Relaxed structures: Mg4PbP2As2

One point defect at a time was put into Mg4PbP2As2: Pb vacancy; Pb interstitial. The perfect cell has 36 atoms. Its lattice was held, and the atoms relaxed.

Mg4PbP2As2 (P4/mmm), relaxed in PBEsol (VASP):
{"group": "P4/mmm", "cell": {"a": 4.374, "c": 11.426}, "sites": [["As", "1a", 0, 0, 0], ["As", "1b", 0, 0, 0.5], ["Mg", "4i", 0, 0.5, 0.1484], ["P", "2h", 0.5, 0.5, 0.2502], ["Pb", "1d", 0.5, 0.5, 0.5]]}

A neutral Pb vacancy in Mg4PbP2As2 (P4/mmm), 36-atom cell, relaxed in r2SCAN (VASP):
{"group": "I4/mmm", "cell": {"a": 8.785, "c": 22.934}, "sites": [["As", "8f", 0.25, 0.25, 0.25], ["As", "8h", 0.2258, 0.2258, 0], ["Mg", "16n", 0, 0.2453, 0.3268], ["Mg", "16n", 0, 0.2512, 0.1775], ["P", "4e", 0, 0, 0.1276], ["P", "4e", 0, 0, 0.3801], ["P", "8g", 0, 0.5, 0.1263], ["Pb", "2a", 0, 0, 0], ["Pb", "4c", 0, 0.5, 0]]}

A neutral Pb vacancy in Mg4PbP2As2 (P4/mmm), 36-atom cell, relaxed in PBEsol (VASP):
{"group": "I4/mmm", "cell": {"a": 8.748, "c": 22.852}, "sites": [["As", "8f", 0.25, 0.25, 0.25], ["As", "8h", 0.2263, 0.2263, 0], ["Mg", "16n", 0, 0.2446, 0.3276], ["Mg", "16n", 0, 0.2514, 0.1771], ["P", "4e", 0, 0, 0.1257], ["P", "4e", 0, 0, 0.3834], ["P", "8g", 0, 0.5, 0.1246], ["Pb", "2a", 0, 0, 0], ["Pb", "4c", 0, 0.5, 0]]}

A neutral Pb interstitial in Mg4PbP2As2 (P4/mmm), 36-atom cell, relaxed in r2SCAN (VASP):
{"group": "I4/mmm", "cell": {"a": 8.785, "c": 22.934}, "sites": [["As", "8f", 0.25, 0.25, 0.25], ["As", "8h", 0.247, 0.247, 0.5], ["Mg", "16n", 0, 0.2538, 0.4145], ["Mg", "16n", 0, 0.2548, 0.0725], ["P", "4e", 0, 0, 0.1168], ["P", "4e", 0, 0, 0.3683], ["P", "8g", 0, 0.5, 0.1263], ["Pb", "2b", 0, 0, 0.5], ["Pb", "4d", 0, 0.5, 0.25], ["Pb", "4e", 0, 0, 0.2398]]}

A neutral Pb interstitial in Mg4PbP2As2 (P4/mmm), 36-atom cell, relaxed in PBEsol (VASP):
{"group": "I4/mmm", "cell": {"a": 8.748, "c": 22.852}, "sites": [["As", "8f", 0.25, 0.25, 0.25], ["As", "8h", 0.2465, 0.2465, 0.5], ["Mg", "16n", 0, 0.2535, 0.414], ["Mg", "16n", 0, 0.255, 0.0728], ["P", "4e", 0, 0, 0.1184], ["P", "4e", 0, 0, 0.3663], ["P", "8g", 0, 0.5, 0.1282], ["Pb", "2b", 0, 0, 0.5], ["Pb", "4d", 0, 0.5, 0.25], ["Pb", "4e", 0, 0, 0.2403]]}
